Relaxed structures from a DFT study of interstitial H in amorphous In-Ga-Zn oxide (In:Ga:Zn = 10:1:1)

They can include metastable forms and reference structures, such as a clean host or a free molecule. Learned potentials proposed many of the starting structures, and made any amorphous part.

A periodic cell (Ga6HIn60O105Zn6, charge +1), relaxed in HSE06:
178
Lattice="13.3122 0 0 0 13.3122 0 0 0 13.3122" pbc="T T T"
O 5.083 6.332 0.004
O 9.919 8.7 0.203
In 12.171 8.806 0.207
In 2.234 2.797 0.411
Zn 7.055 6.031 0.449
O 2.905 0.759 0.602
In 9.996 3.647 0.743
In 7.536 12.598 0.8
O 6.473 4.17 0.884
O 9.249 5.711 0.875
O 1.194 11.713 0.902
In 7.873 8.877 0.959
O 5.76 9.237 1.009
O 6.249 0.967 1.072
O 10.992 1.712 1.071
O 3.676 4.148 1.075
Zn 12.938 1.959 1.2
In 2.723 6.115 1.15
Zn 5.046 11.039 1.219
In 12.379 12.189 1.239
Ga 7.324 2.528 1.336
O 3.314 8.11 1.253
In 1.978 9.769 1.421
O 11.897 4.543 1.552
O 8.149 10.752 1.605
O 12.004 10.28 1.784
O 12.236 7.528 1.859
O 0.166 0.365 2.185
In 10.789 6.224 2.176
O 7.134 7.278 2.246
O 3.439 11.109 2.214
O 1.266 2.837 2.301
O 8.886 2.934 2.429
In 5.03 7.967 2.535
In 2.219 12.945 2.496
In 5.291 4.327 2.721
O 8.17 13.31 2.716
O 1.485 5.919 2.879
In 9.97 1.156 2.957
O 4.238 6.14 3.019
O 6.397 2.569 3.071
O 5.907 11.789 3.102
O 11.077 12.657 3.059
In 13.158 4.064 3.26
O 1.385 9.115 3.373
O 3.785 0.632 3.543
In 5.874 0.583 3.477
In 0.127 7.515 3.514
In 8.016 11.355 3.575
Ga 7.821 6.457 3.731
In 11.368 10.476 3.744
O 9.63 6.308 3.83
O 11.801 2.381 3.926
In 12.702 0.348 4.237
In 2.518 2.356 4.153
O 3.898 3.856 4.18
O 6.899 4.949 4.229
Ga 2.802 5.372 4.164
O 9.427 9.826 4.165
In 4.305 10.96 4.213
O 12.391 5.8 4.317
O 4.829 8.958 4.327
O 1.381 0.697 4.534
O 2.347 11.561 4.582
In 7.761 2.911 4.711
O 1.296 4.035 4.808
O 12.287 8.853 4.822
O 12.755 11.591 4.931
O 9.312 1.324 4.991
In 0.989 10.083 5.224
O 7.432 7.365 5.298
O 6.454 1.227 5.429
In 10.65 5.577 5.518
O 7.658 11.602 5.543
O 2.655 6.306 5.73
O 9.41 3.916 5.835
In 8.804 8.79 5.832
In 2.775 13.133 5.883
In 11.043 2.406 5.973
In 4.142 8.003 6.045
O 3.226 1.798 6.238
In 0.579 5.392 6.217
O 4.628 11.757 6.192
O 12.221 0.706 6.281
In 6.749 5.648 6.389
In 8.759 13.209 6.447
O 2.559 9.294 6.526
O 10.173 7.317 6.644
O 6.888 3.546 6.678
O 11.958 4.338 6.67
In 5.213 2.261 6.825
O 0.282 7.319 6.871
In 11.958 8.533 6.941
O 5.03 6.438 7.007
O 10.276 11.822 7.04
In 12.352 12.027 7.042
O 0.072 10.138 7.205
In 6.49 10.878 7.176
Zn 2.238 2.83 7.641
Zn 3.426 5.426 7.594
O 5.095 9.275 7.603
O 8.14 9.572 7.581
O 9.796 1.606 7.673
O 2.157 12.385 7.745
In 8.661 3.398 7.916
O 1.192 4.421 7.914
In 3.574 10.828 7.851
O 4.071 3.671 8.006
O 7.565 12.541 8.044
O 8.019 5.532 8.093
In 1.488 8.411 8.191
O 5.387 1.42 8.743
In 9.78 6.453 8.678
O 11.124 9.343 8.674
In 9.566 10.708 8.658
In 12.47 4.481 8.841
O 2.83 6.809 8.835
O 11.811 6.544 8.94
O 12.641 12.779 9.043
O 10.255 4.316 9.141
In 11.136 1.034 9.22
O 5.204 11.67 9.159
Ga 6.252 13.215 9.153
O 2.283 1.848 9.325
O 12.627 2.468 9.414
O 2.905 9.616 9.4
In 4.508 8.056 9.473
In 1.428 13.193 9.497
O 6.382 7.182 9.705
O 7.831 3.185 9.853
In 4.198 2.715 9.995
In 6.904 5.195 9.983
O 10.221 12.389 10.054
O 0.625 8.082 10.151
In 11.801 8.143 10.346
O 9.49 7.653 10.368
O 8.309 10.491 10.389
O 5.037 4.629 10.571
O 7.177 0.075 10.748
O 0.335 4.783 10.654
In 7.545 8.574 10.678
O 10.059 1.857 10.841
Ga 9.614 3.723 10.816
In 1.784 6.291 10.777
In 0.913 2.67 10.85
O 1.015 11.38 10.898
In 12.195 11.671 10.923
Ga 8.583 12.21 10.968
O 5.577 9.289 11.104
In 4.789 11.207 11.214
O 3.236 7.673 11.311
In 1.813 9.449 11.338
O 0.85 0.648 11.353
Zn 7.372 1.982 11.351
O 8.442 5.133 11.407
O 3.68 12.974 11.364
O 11.694 9.798 11.637
O 2.898 3.232 11.735
O 5.469 2.282 11.837
O 10.826 4.231 12.212
In 9.648 6.613 12.276
O 11.753 6.945 12.259
O 3.375 10.302 12.548
In 1.923 12.594 12.487
In 10.306 0.882 12.612
In 4.84 4.3 12.602
O 7.663 7.624 12.623
In 12.779 5.021 12.695
O 8.998 12.587 12.707
O 11.865 12.796 12.659
In 4.57 8.32 12.758
H 9.939 9.387 12.829
In 4.787 0.641 12.891
O 1.431 5.812 12.888
O 0.258 2.985 12.966
O 5.776 12.001 13.023
O 8.468 2.285 13.082
O 0.873 8.986 13.171

A periodic cell (Ga6HIn60O105Zn6, charge -1), relaxed in r2SCAN:
178
Lattice="13.3122 0 0 0 13.3122 0 0 0 13.3122" pbc="T T T"
In 12.021 9.077 0.345
In 2.245 2.828 0.367
H 11.16 10.81 0.448
O 2.957 0.784 0.596
Zn 7.184 5.974 0.608
O 9.993 8.237 0.7
In 10 3.667 0.808
O 9.111 5.607 0.76
Zn 4.668 10.888 0.818
In 7.98 8.929 0.92
O 5.79 9.28 0.939
O 1.246 11.747 0.85
In 7.481 12.525 0.937
O 6.456 4.105 0.963
O 3.659 4.236 1.022
O 10.991 1.726 1.124
In 2.642 6.173 1.132
O 3.323 8.139 1.127
O 6.249 0.954 1.171
Zn 12.962 1.827 1.151
In 12.366 12.076 1.242
Ga 7.331 2.495 1.388
O 11.829 4.681 1.521
In 1.738 9.74 1.626
O 8.268 10.757 1.68
O 12.456 7.523 1.761
In 10.689 6.551 1.872
O 0.118 0.295 2.223
O 7.151 7.361 2.242
O 3.415 11.052 2.207
O 1.277 2.79 2.262
O 12.778 10.247 2.267
O 8.866 2.918 2.493
In 5.019 8.017 2.473
In 2.213 12.937 2.464
In 5.344 4.398 2.764
O 1.468 5.826 2.844
O 8.178 13.292 2.84
In 10.013 1.108 2.963
O 4.212 6.179 2.996
O 11.088 12.56 3.136
O 6.386 2.574 3.208
In 13.139 4.066 3.179
O 6.017 11.773 3.294
In 0.155 7.481 3.529
O 3.835 0.556 3.592
In 5.954 0.551 3.58
O 1.689 8.859 3.576
O 9.712 6.366 3.671
In 8.093 11.292 3.683
Ga 7.922 6.692 3.769
O 11.828 2.383 3.906
In 11.454 10.437 3.859
In 2.546 2.33 4.108
Ga 2.8 5.337 4.128
O 3.93 3.845 4.161
O 6.964 5.134 4.176
O 9.521 9.776 4.192
In 4.315 10.928 4.16
In 12.714 0.301 4.313
O 4.895 8.935 4.318
O 12.509 5.767 4.392
O 1.414 0.657 4.494
In 7.889 3.07 4.616
O 2.329 11.48 4.586
O 1.318 3.969 4.766
O 12.41 8.793 4.876
O 9.347 1.412 4.959
O 12.769 11.543 5.145
In 0.996 9.984 5.307
In 10.674 5.637 5.397
O 7.588 7.549 5.372
O 6.609 1.078 5.605
O 2.709 6.23 5.724
O 7.895 11.4 5.739
O 9.418 4.035 5.771
In 2.82 13.097 5.832
In 11.065 2.425 5.969
In 4.106 7.977 5.986
In 8.949 9.054 6.106
O 3.295 1.779 6.203
In 0.586 5.324 6.179
O 4.631 11.716 6.182
O 12.237 0.72 6.32
In 6.811 5.786 6.335
In 8.512 0.141 6.426
O 6.876 3.628 6.554
O 10.147 7.247 6.632
O 2.548 9.25 6.57
O 11.94 4.343 6.677
In 5.269 2.289 6.825
O 0.398 7.254 6.825
O 5.055 6.466 7.015
In 11.98 8.379 6.988
In 12.152 11.827 7.139
In 6.399 10.867 7.221
O 10.616 9.97 7.272
Zn 3.464 5.412 7.543
O 0.081 9.963 7.456
O 10.202 12.601 7.505
O 9.703 1.84 7.623
Zn 2.271 2.784 7.585
O 5.027 9.238 7.602
O 2.15 12.365 7.692
In 3.505 10.783 7.846
In 8.629 3.551 7.877
O 1.178 4.328 7.893
O 7.942 9.551 7.919
O 4.077 3.67 7.997
O 8.007 5.596 8.088
O 7.527 12.57 8.086
In 1.457 8.364 8.261
In 9.301 11.066 8.614
In 9.791 6.517 8.67
O 5.413 1.471 8.765
In 12.482 4.322 8.777
O 11.833 6.936 8.771
O 2.842 6.723 8.857
In 10.97 0.874 9.064
O 5.184 11.703 9.082
O 12.618 12.665 9.059
O 10.345 4.464 9.16
Ga 6.237 13.255 9.207
O 2.256 1.824 9.271
O 12.522 2.316 9.404
In 4.498 8.034 9.433
O 2.896 9.58 9.447
In 1.375 13.159 9.428
O 6.384 7.199 9.693
O 7.798 3.275 9.829
In 4.168 2.725 10.006
In 6.888 5.236 10.003
O 10.219 12.404 10.247
O 9.576 7.852 10.261
O 0.724 7.959 10.265
In 7.578 8.722 10.436
O 8.188 10.688 10.431
In 11.946 7.997 10.532
O 0.259 4.742 10.597
O 4.99 4.682 10.577
O 9.877 1.831 10.728
O 7.139 0.133 10.814
In 0.851 2.607 10.817
Ga 9.665 3.753 10.794
In 1.873 6.156 10.785
O 1.063 11.333 10.899
O 5.563 9.323 10.995
In 12.24 11.731 11.022
In 4.846 11.257 11.13
Ga 8.575 12.3 11.16
O 0.908 0.597 11.319
Zn 7.444 2.041 11.348
O 8.57 5.256 11.28
O 3.792 13.073 11.303
O 3.294 7.625 11.374
In 1.853 9.401 11.436
O 11.744 9.77 11.507
O 2.841 3.264 11.66
O 5.509 2.346 11.86
O 10.888 3.928 12.216
O 11.667 6.807 12.25
In 9.539 6.831 12.256
In 2.036 12.554 12.433
O 7.691 7.899 12.457
O 3.421 10.465 12.513
In 10.354 1.01 12.565
In 4.914 4.319 12.625
In 12.722 4.955 12.703
In 4.795 8.219 12.673
O 11.977 13.004 12.671
In 4.863 0.668 12.9
O 1.403 5.733 12.851
O 8.987 12.739 12.866
O 0.247 2.922 12.957
O 5.8 12.002 13.015
O 8.45 2.346 13.116
O 0.782 9.045 13.215
O 5.374 6.312 13.284

A periodic cell (Ga6HIn60O105Zn6, charge -1), relaxed in HSE06:
178
Lattice="13.3122 0 0 0 13.3122 0 0 0 13.3122" pbc="T T T"
In 2.245 2.839 0.366
In 12.013 9.116 0.394
H 11.137 10.826 0.497
O 2.948 0.808 0.586
Zn 7.182 5.974 0.596
O 9.998 8.23 0.713
In 10.003 3.658 0.805
O 9.121 5.596 0.761
Zn 4.678 10.863 0.834
O 1.259 11.762 0.84
In 7.486 12.533 0.917
O 6.44 4.101 0.972
O 3.633 4.266 0.984
In 7.981 8.905 0.957
O 5.774 9.24 0.962
O 10.993 1.718 1.112
In 2.597 6.165 1.115
O 3.306 8.106 1.149
O 6.252 0.951 1.166
Zn 12.962 1.848 1.174
In 12.382 12.099 1.252
Ga 7.334 2.491 1.382
O 11.834 4.677 1.519
In 1.735 9.752 1.63
O 8.199 10.745 1.684
O 12.435 7.55 1.788
In 10.698 6.539 1.862
O 0.154 0.299 2.233
O 3.405 11.059 2.212
O 1.259 2.813 2.255
O 7.151 7.338 2.252
O 12.78 10.28 2.276
In 2.231 12.953 2.435
O 8.87 2.908 2.478
In 5.009 7.997 2.488
In 5.354 4.393 2.776
O 1.474 5.855 2.848
O 8.199 13.29 2.8
In 10.015 1.114 2.961
O 4.237 6.164 3.007
O 11.116 12.592 3.135
O 6.397 2.57 3.204
In 13.135 4.08 3.188
O 5.993 11.809 3.314
O 3.81 0.589 3.55
In 0.149 7.495 3.536
In 5.925 0.57 3.578
O 1.659 8.888 3.574
O 9.729 6.348 3.66
In 8.082 11.326 3.668
Ga 7.936 6.647 3.758
O 11.83 2.387 3.902
In 11.469 10.456 3.867
In 2.526 2.333 4.114
O 3.906 3.836 4.117
Ga 2.806 5.345 4.121
O 6.973 5.106 4.187
O 9.53 9.833 4.201
In 4.305 10.934 4.164
In 12.725 0.307 4.316
O 4.864 8.939 4.315
O 12.517 5.775 4.4
O 1.408 0.679 4.545
In 7.88 3.058 4.631
O 2.339 11.494 4.61
O 1.317 3.988 4.755
O 12.418 8.808 4.879
O 9.333 1.419 4.952
O 12.769 11.551 5.152
In 1.003 9.999 5.317
In 10.682 5.63 5.394
O 7.625 7.515 5.354
O 6.6 1.122 5.591
O 2.719 6.229 5.721
O 7.862 11.503 5.69
O 9.42 4.038 5.764
In 2.807 13.1 5.855
In 11.055 2.418 5.952
In 4.111 7.988 6.001
In 8.99 9.017 6.064
O 3.331 1.767 6.201
In 0.595 5.327 6.181
O 4.625 11.707 6.188
O 12.206 0.712 6.303
In 6.843 5.787 6.345
In 8.495 0.152 6.415
O 6.891 3.638 6.582
O 10.172 7.24 6.619
O 2.553 9.248 6.578
O 11.941 4.327 6.668
In 5.285 2.295 6.85
O 0.392 7.236 6.856
O 5.079 6.467 6.972
In 11.994 8.402 6.989
In 12.117 11.82 7.126
O 10.628 9.994 7.243
In 6.399 10.88 7.168
O 0.097 9.971 7.434
Zn 3.5 5.427 7.541
O 10.175 12.614 7.508
O 9.722 1.862 7.625
Zn 2.296 2.767 7.592
O 5.03 9.246 7.613
O 2.182 12.371 7.719
O 7.951 9.586 7.788
In 8.656 3.569 7.879
O 1.161 4.287 7.862
In 3.517 10.779 7.863
O 4.08 3.67 8.004
O 8.042 5.606 8.098
O 7.491 12.571 8.059
In 1.459 8.367 8.259
In 9.277 11.056 8.566
In 12.501 4.206 8.746
In 9.817 6.54 8.681
O 5.415 1.469 8.78
O 11.792 7.118 8.775
O 2.849 6.728 8.86
O 12.604 12.633 9.048
In 10.954 0.849 9.062
O 5.167 11.697 9.12
O 10.395 4.494 9.173
Ga 6.221 13.237 9.208
O 2.264 1.811 9.28
O 12.546 2.246 9.403
In 1.339 13.164 9.41
In 4.494 8.045 9.458
O 2.893 9.572 9.45
O 6.38 7.205 9.701
O 7.847 3.286 9.833
In 4.178 2.727 10.01
In 6.922 5.25 10.013
O 10.216 12.375 10.229
O 9.531 7.835 10.287
O 0.72 7.976 10.268
O 8.183 10.659 10.377
In 7.563 8.698 10.518
O 5.052 4.641 10.581
O 0.264 4.718 10.561
In 11.947 8.029 10.576
O 9.918 1.823 10.734
O 7.158 0.121 10.79
In 0.877 2.598 10.822
Ga 9.681 3.748 10.789
In 1.837 6.176 10.771
O 1.052 11.328 10.917
O 5.56 9.306 11.031
In 12.231 11.724 11.025
Ga 8.575 12.269 11.128
In 4.832 11.234 11.155
O 0.894 0.59 11.297
Zn 7.436 2.033 11.338
O 8.584 5.248 11.291
O 3.273 7.613 11.374
In 1.842 9.402 11.45
O 3.779 13.032 11.357
O 11.741 9.782 11.551
O 2.849 3.252 11.652
O 5.501 2.325 11.873
O 10.887 3.918 12.223
O 11.657 6.774 12.227
In 9.549 6.817 12.266
In 2.006 12.574 12.424
O 7.714 7.885 12.501
O 3.444 10.387 12.527
In 10.342 0.989 12.569
In 4.92 4.318 12.622
In 12.713 4.933 12.674
In 4.74 8.216 12.699
O 11.962 12.982 12.674
O 1.369 5.744 12.827
O 8.973 12.718 12.834
In 4.853 0.66 12.915
O 0.263 2.919 12.947
O 5.791 11.999 13.029
O 8.451 2.336 13.11
O 5.385 6.309 13.234
O 0.77 9.063 13.234

A periodic cell (Ga6HIn60O105Zn6, charge -1), relaxed in r2SCAN:
178
Lattice="13.3122 0 0 0 13.3122 0 0 0 13.3122" pbc="T T T"
O 4.996 6.271 0.155
In 2.233 2.757 0.416
In 12.071 8.681 0.435
O 2.916 0.716 0.609
Zn 7.134 5.972 0.605
In 10.037 3.561 0.736
O 10.027 8.098 0.719
In 8.022 8.946 0.781
O 6.47 4.14 0.919
O 9.147 5.481 0.852
O 5.789 9.255 0.916
Zn 4.759 10.91 0.873
In 7.439 12.502 0.913
O 10.999 1.608 0.988
O 1.193 11.709 0.976
O 6.223 0.956 1.119
O 3.689 4.072 1.125
Zn 12.927 1.925 1.233
In 2.831 6.105 1.155
O 3.306 8.164 1.178
Ga 7.339 2.495 1.349
In 12.383 12.13 1.332
In 1.913 9.749 1.428
O 11.866 4.552 1.551
O 8.19 10.74 1.708
O 12.52 7.223 1.803
O 12.057 10.19 1.909
In 10.665 6.388 1.988
O 0.155 0.354 2.242
O 7.163 7.338 2.225
O 3.467 11.09 2.211
O 1.271 2.806 2.306
O 8.902 2.872 2.465
In 5.085 8.014 2.482
In 2.232 12.921 2.546
In 5.355 4.372 2.762
O 8.15 13.297 2.804
In 9.978 1.091 2.941
O 1.563 5.849 2.877
O 4.265 6.182 3.027
O 6.41 2.578 3.127
O 11.094 12.595 3.12
In 13.164 4.081 3.237
O 5.982 11.802 3.265
O 1.504 9.068 3.394
In 0.237 7.45 3.544
O 3.826 0.613 3.609
In 5.945 0.575 3.552
In 8.041 11.303 3.676
O 9.693 6.356 3.767
Ga 7.889 6.644 3.753
O 11.827 2.385 3.903
In 11.352 10.416 3.865
In 2.56 2.358 4.143
O 9.435 9.717 4.096
O 3.975 3.855 4.227
O 6.96 5.081 4.183
Ga 2.864 5.355 4.179
In 4.329 10.949 4.195
In 12.713 0.339 4.309
O 4.874 8.949 4.308
O 12.514 5.772 4.428
O 1.402 0.702 4.567
O 2.341 11.554 4.562
In 7.838 2.989 4.661
O 1.349 4 4.81
O 12.426 8.791 4.777
O 9.357 1.348 4.974
O 12.751 11.55 5.038
O 7.517 7.517 5.338
In 1.009 10.047 5.263
O 6.593 1.197 5.528
In 10.667 5.589 5.457
O 7.931 11.454 5.718
O 9.4 3.98 5.794
O 2.761 6.283 5.752
In 2.85 13.138 5.869
In 11.03 2.424 5.966
In 4.194 8.017 6.029
In 8.941 8.995 5.989
O 3.264 1.831 6.243
In 0.592 5.342 6.203
O 4.661 11.77 6.179
O 12.146 0.672 6.302
In 6.787 5.771 6.334
In 8.618 0.08 6.498
O 2.612 9.309 6.517
O 6.848 3.649 6.58
O 10.145 7.238 6.633
O 11.957 4.32 6.684
In 5.248 2.314 6.835
O 0.431 7.293 6.806
In 12.007 8.38 6.888
O 10.704 9.988 6.918
O 5.094 6.525 7.128
In 12.171 11.874 7.093
O 0.126 10.011 7.347
In 6.561 10.884 7.322
O 9.705 1.819 7.643
Zn 2.258 2.846 7.627
Zn 3.464 5.476 7.577
O 5.117 9.296 7.616
O 2.205 12.406 7.735
O 10.211 12.487 7.728
O 8.105 9.498 7.811
In 3.596 10.845 7.833
In 8.584 3.531 7.915
O 1.179 4.411 7.947
O 4.06 3.732 8.019
O 7.378 12.728 7.997
O 7.971 5.612 8.091
In 1.5 8.455 8.209
O 5.206 1.442 8.749
In 9.714 6.557 8.673
O 11.801 6.837 8.742
In 9.69 10.669 8.697
In 12.464 4.462 8.811
O 2.863 6.826 8.859
O 12.694 12.804 8.985
In 10.993 0.952 9.092
O 10.299 4.484 9.128
O 5.191 11.701 9.149
Ga 6.161 0.001 9.203
O 2.209 1.9 9.328
In 4.595 8.08 9.433
O 2.953 9.644 9.429
O 12.488 2.45 9.459
In 1.452 13.214 9.477
O 7.543 3.242 9.707
O 6.479 7.289 9.844
In 4.159 2.796 10.018
In 6.848 5.26 10.002
O 11.359 10.063 10.015
O 0.667 8.052 10.197
O 8.196 10.74 10.168
O 9.569 7.763 10.398
In 11.872 8.092 10.396
O 10.272 12.752 10.493
O 4.93 4.768 10.634
O 0.281 4.823 10.652
O 7.114 0.195 10.774
O 9.933 2.003 10.813
Ga 9.794 3.834 10.819
In 1.863 6.239 10.767
In 7.628 8.773 10.849
In 12.244 11.774 10.83
In 0.816 2.647 10.859
O 1.024 11.346 10.9
Ga 8.505 12.296 11.033
O 5.541 9.346 11.11
In 4.733 11.25 11.154
Zn 7.468 2.108 11.317
O 8.534 5.129 11.271
O 3.648 13.053 11.298
O 0.777 0.6 11.368
O 3.249 7.712 11.352
In 1.853 9.436 11.352
O 2.836 3.233 11.73
O 5.485 2.348 11.834
O 10.915 4.355 12.233
O 11.782 7.057 12.232
In 9.612 6.599 12.325
H 8.238 9.825 12.41
In 10.345 0.758 12.459
In 1.928 12.551 12.502
O 7.592 7.405 12.649
O 3.296 10.483 12.603
In 4.866 4.275 12.658
In 4.719 8.194 12.716
O 11.854 12.569 12.729
In 12.841 5.056 12.797
O 8.87 12.648 12.792
In 4.817 0.672 12.858
O 1.487 5.83 12.891
O 0.238 2.968 12.99
O 5.736 12.022 12.967
O 8.448 2.331 13.095
O 0.653 9.174 13.1

A periodic cell (Ga6HIn60O105Zn6, charge -1), relaxed in HSE06:
178
Lattice="13.3122 0 0 0 13.3122 0 0 0 13.3122" pbc="T T T"
O 4.973 6.259 0.118
In 2.231 2.759 0.412
In 12.071 8.679 0.447
O 2.916 0.726 0.578
Zn 7.143 5.973 0.61
In 10.048 3.559 0.726
O 10.018 8.112 0.727
O 9.159 5.481 0.839
In 8.007 8.944 0.781
O 6.458 4.143 0.926
O 5.768 9.201 0.903
Zn 4.776 10.866 0.85
O 1.218 11.703 0.919
In 7.458 12.514 0.915
O 11.031 1.61 0.998
O 6.232 0.953 1.125
O 3.665 4.08 1.093
In 2.808 6.097 1.126
O 3.288 8.145 1.172
Zn 12.948 1.91 1.29
Ga 7.35 2.499 1.348
In 12.427 12.146 1.344
In 1.912 9.735 1.409
O 11.866 4.563 1.547
O 8.068 10.717 1.743
O 12.475 7.251 1.84
O 12.039 10.217 1.886
In 10.646 6.386 1.985
O 7.144 7.313 2.241
O 3.48 11.062 2.191
O 0.252 0.31 2.317
O 1.227 2.813 2.298
O 8.917 2.858 2.442
In 2.288 12.883 2.45
In 5.069 7.996 2.476
In 5.343 4.363 2.762
O 8.186 13.285 2.779
O 1.56 5.892 2.86
In 9.984 1.096 2.956
O 4.268 6.166 3.001
O 6.418 2.587 3.108
O 11.14 12.627 3.101
In 13.134 4.095 3.238
O 5.943 11.871 3.33
O 1.458 9.103 3.372
In 0.227 7.46 3.548
O 3.73 0.65 3.56
In 5.866 0.621 3.554
In 8.014 11.343 3.686
O 9.673 6.314 3.754
Ga 7.871 6.608 3.762
In 11.362 10.412 3.843
O 11.82 2.371 3.906
O 9.44 9.783 4.128
In 2.495 2.355 4.169
O 3.918 3.838 4.159
O 6.936 5.059 4.226
Ga 2.849 5.362 4.153
In 4.297 10.957 4.197
In 12.729 0.314 4.339
O 4.834 8.956 4.285
O 12.498 5.776 4.428
O 2.31 11.622 4.517
In 7.795 2.969 4.699
O 1.332 4.048 4.778
O 12.421 8.793 4.775
O 1.3 0.855 4.867
O 9.309 1.342 4.989
O 12.732 11.529 5.047
In 1.008 10.069 5.249
O 7.538 7.498 5.342
In 10.654 5.572 5.446
O 6.509 1.276 5.485
O 2.792 6.285 5.731
O 7.924 11.507 5.708
O 9.396 3.962 5.794
In 11.011 2.405 5.947
In 2.817 13.155 5.889
In 4.189 8.03 6.019
In 8.961 8.976 5.98
In 0.578 5.341 6.197
O 4.619 11.768 6.171
O 11.998 0.595 6.277
O 3.328 1.826 6.256
In 6.808 5.779 6.37
In 8.696 0.048 6.536
O 2.612 9.326 6.492
O 10.146 7.22 6.607
O 6.871 3.662 6.651
O 11.946 4.297 6.669
O 0.448 7.285 6.786
In 5.263 2.33 6.873
In 12.017 8.364 6.884
O 10.708 9.961 6.953
O 5.108 6.551 7.108
In 12.124 11.83 7.094
O 0.129 9.999 7.327
In 6.555 10.91 7.282
Zn 2.282 2.832 7.622
Zn 3.486 5.492 7.561
O 5.118 9.317 7.604
O 9.731 1.816 7.666
O 8.093 9.532 7.762
In 3.601 10.845 7.839
O 2.223 12.403 7.751
O 10.185 12.44 7.792
In 8.632 3.541 7.916
O 1.158 4.376 7.908
O 7.322 12.767 7.935
O 4.056 3.745 8.038
O 8.008 5.613 8.117
In 1.501 8.455 8.186
In 9.751 6.567 8.678
O 11.785 6.985 8.702
In 9.685 10.607 8.72
O 5.297 1.507 8.803
In 12.487 4.343 8.783
O 2.857 6.827 8.854
O 12.676 12.769 8.97
In 11.001 0.935 9.118
O 10.362 4.51 9.14
Ga 6.172 0 9.212
O 5.188 11.717 9.164
O 2.232 1.884 9.325
O 12.565 2.367 9.419
In 4.586 8.084 9.42
O 2.947 9.623 9.404
In 1.402 13.231 9.429
O 7.773 3.276 9.806
O 6.459 7.29 9.842
In 4.16 2.801 10.028
In 6.909 5.281 10.028
O 11.347 10.082 10.06
O 0.661 8.066 10.183
O 8.209 10.726 10.188
O 9.549 7.787 10.383
In 11.869 8.126 10.403
O 10.299 12.757 10.532
O 5.032 4.707 10.64
O 0.28 4.798 10.617
O 7.161 0.179 10.759
O 10.072 2.009 10.848
Ga 9.745 3.824 10.803
In 1.81 6.266 10.754
In 12.253 11.777 10.844
In 0.849 2.63 10.861
In 7.61 8.759 10.862
O 1.02 11.332 10.892
O 5.528 9.331 11.109
Ga 8.54 12.28 11.051
In 4.762 11.243 11.165
O 0.797 0.582 11.332
Zn 7.445 2.079 11.347
O 8.575 5.197 11.278
O 3.222 7.702 11.342
In 1.85 9.434 11.341
O 3.686 13.031 11.331
O 2.844 3.232 11.719
O 5.481 2.324 11.858
O 10.907 4.353 12.23
O 11.771 7.09 12.223
In 9.627 6.635 12.334
H 8.209 9.84 12.425
In 10.384 0.751 12.476
In 1.943 12.542 12.451
O 3.312 10.453 12.578
In 4.878 4.264 12.66
O 7.6 7.411 12.655
In 4.688 8.176 12.702
O 11.894 12.576 12.748
In 12.826 5.009 12.768
O 8.892 12.656 12.808
In 4.824 0.656 12.877
O 1.445 5.824 12.871
O 0.256 2.937 12.979
O 5.753 12.017 12.98
O 8.453 2.343 13.09
O 0.648 9.166 13.098
